Relaxed crystal structures

NaCuZnS2 (P3m1), relaxed in r2SCAN:
{"group": "P3m1", "cell": {"a": 3.866, "c": 7.007}, "sites": [["Na", "1a", 0, 0, 0], ["S", "1b", "1/3", "2/3", 0.2671], ["Cu", "1c", "2/3", "1/3", 0.3007], ["Zn", "1b", "1/3", "2/3", 0.6017], ["S", "1c", "2/3", "1/3", 0.7284]]}

NaCuZnS2 (P2/m), relaxed in r2SCAN:
{"group": "P2/m", "cell": {"a": 6.708, "b": 3.86, "c": 6.868, "beta": 90.94}, "sites": [["Na", "1a", 0, 0, 0], ["Na", "1e", 0.5, 0.5, 0], ["Cu", "2m", 0.6656, 0, 0.3616], ["Zn", "2n", 0.1772, 0.5, 0.3764], ["S", "2m", 0.3366, 0, 0.262], ["S", "2n", 0.8382, 0.5, 0.2739]]}

NaCuSc2S4 (R3m), relaxed in r2SCAN:
{"group": "R3m", "cell": {"a": 3.745, "c": 37.719}, "sites": [["Na", "3a", 0, 0, 0], ["Cu", "3a", 0, 0, 0.8185], ["Sc", "3a", 0, 0, 0.4222], ["Sc", "3a", 0, 0, 0.5808], ["S", "3a", 0, 0, 0.7184], ["S", "3a", 0, 0, 0.1288], ["S", "3a", 0, 0, 0.8778], ["S", "3a", 0, 0, 0.2864]]}

NaCuNb2S4 (P3m1), relaxed in r2SCAN:
{"group": "P3m1", "cell": {"a": 3.407, "c": 13.611}, "sites": [["Na", "1a", 0, 0, 0], ["S", "1b", "1/3", "2/3", 0.1487], ["Nb", "1c", "2/3", "1/3", 0.2626], ["S", "1b", "1/3", "2/3", 0.3801], ["Cu", "1c", "2/3", "1/3", 0.4723], ["S", "1c", "2/3", "1/3", 0.6327], ["Nb", "1b", "1/3", "2/3", 0.7452], ["S", "1c", "2/3", "1/3", 0.8596]]}

NaCuNb2S4 (P3m1), relaxed in r2SCANh:
{"group": "P3m1", "cell": {"a": 3.395, "c": 13.63}, "sites": [["Na", "1a", 0, 0, 0], ["S", "1b", "1/3", "2/3", 0.1489], ["Nb", "1c", "2/3", "1/3", 0.2625], ["S", "1b", "1/3", "2/3", 0.379], ["Cu", "1c", "2/3", "1/3", 0.4736], ["S", "1c", "2/3", "1/3", 0.634], ["Nb", "1b", "1/3", "2/3", 0.7462], ["S", "1c", "2/3", "1/3", 0.8602]]}

NaCuNb2S4 (R-3m), relaxed in r2SCAN:
{"group": "R-3m", "cell": {"a": 3.392, "c": 43.198}, "sites": [["Na", "3a", 0, 0, 0], ["Cu", "3b", 0, 0, 0.5], ["Nb", "6c", 0, 0, 0.7483], ["S", "6c", 0, 0, 0.3789], ["S", "6c", 0, 0, 0.4505]]}

NaCuNb2S4 (R3m), relaxed in r2SCAN:
{"group": "R3m", "cell": {"a": 3.395, "c": 41.357}, "sites": [["Na", "3a", 0, 0, 0], ["Cu", "3a", 0, 0, 0.1587], ["Nb", "3a", 0, 0, 0.754], ["Nb", "3a", 0, 0, 0.5818], ["S", "3a", 0, 0, 0.3833], ["S", "3a", 0, 0, 0.46], ["S", "3a", 0, 0, 0.2114], ["S", "3a", 0, 0, 0.2862]]}

NaCuNb2S4 (P63mc), relaxed in r2SCAN:
{"group": "P6_3mc", "cell": {"a": 3.404, "c": 27.381}, "sites": [["Na", "2a", 0, 0, 0], ["S", "2b", "1/3", "2/3", 0.0755], ["Nb", "2b", "1/3", "2/3", 0.6322], ["S", "2b", "1/3", "2/3", 0.1906], ["Cu", "2b", "1/3", "2/3", 0.7365], ["S", "2b", "1/3", "2/3", 0.8162], ["Nb", "2b", "1/3", "2/3", 0.3722], ["S", "2b", "1/3", "2/3", 0.9291]]}

NaCuNb2S4 (P-6m2), relaxed in r2SCAN:
{"group": "P-6m2", "cell": {"a": 3.405, "c": 27.368}, "sites": [["Na", "1a", 0, 0, 0], ["Na", "1b", 0, 0, 0.5], ["S", "2h", "1/3", "2/3", 0.0732], ["Nb", "2i", "2/3", "1/3", 0.13], ["S", "2h", "1/3", "2/3", 0.1885], ["Cu", "2i", "2/3", "1/3", 0.2345], ["S", "2i", "2/3", "1/3", 0.3142], ["Nb", "2h", "1/3", "2/3", 0.3701], ["S", "2i", "2/3", "1/3", 0.4269]]}

NaCuNb2S4 (P2/m), relaxed in r2SCAN:
{"group": "P2/m", "cell": {"a": 5.895, "b": 3.406, "c": 13.615, "beta": 90.51}, "sites": [["Na", "1a", 0, 0, 0], ["Na", "1e", 0.5, 0.5, 0], ["Cu", "2m", 0.697, 0, 0.4647], ["Nb", "2m", 0.6711, 0, 0.2589], ["Nb", "2n", 0.1731, 0.5, 0.2582], ["S", "2m", 0.3376, 0, 0.1442], ["S", "2n", 0.8354, 0.5, 0.1445], ["S", "2m", 0.3338, 0, 0.3732], ["S", "2n", 0.85, 0.5, 0.3744]]}

NaCuS2 (P4/nmm), relaxed in r2SCAN:
{"group": "P4/nmm", "origin": 1, "cell": {"a": 4.014, "c": 9.782}, "sites": [["Cu", "2a", 0, 0, 0], ["S", "2c", 0, 0.5, 0.1222], ["S", "2c", 0, 0.5, 0.3406], ["Na", "2c", 0, 0.5, 0.651]]}
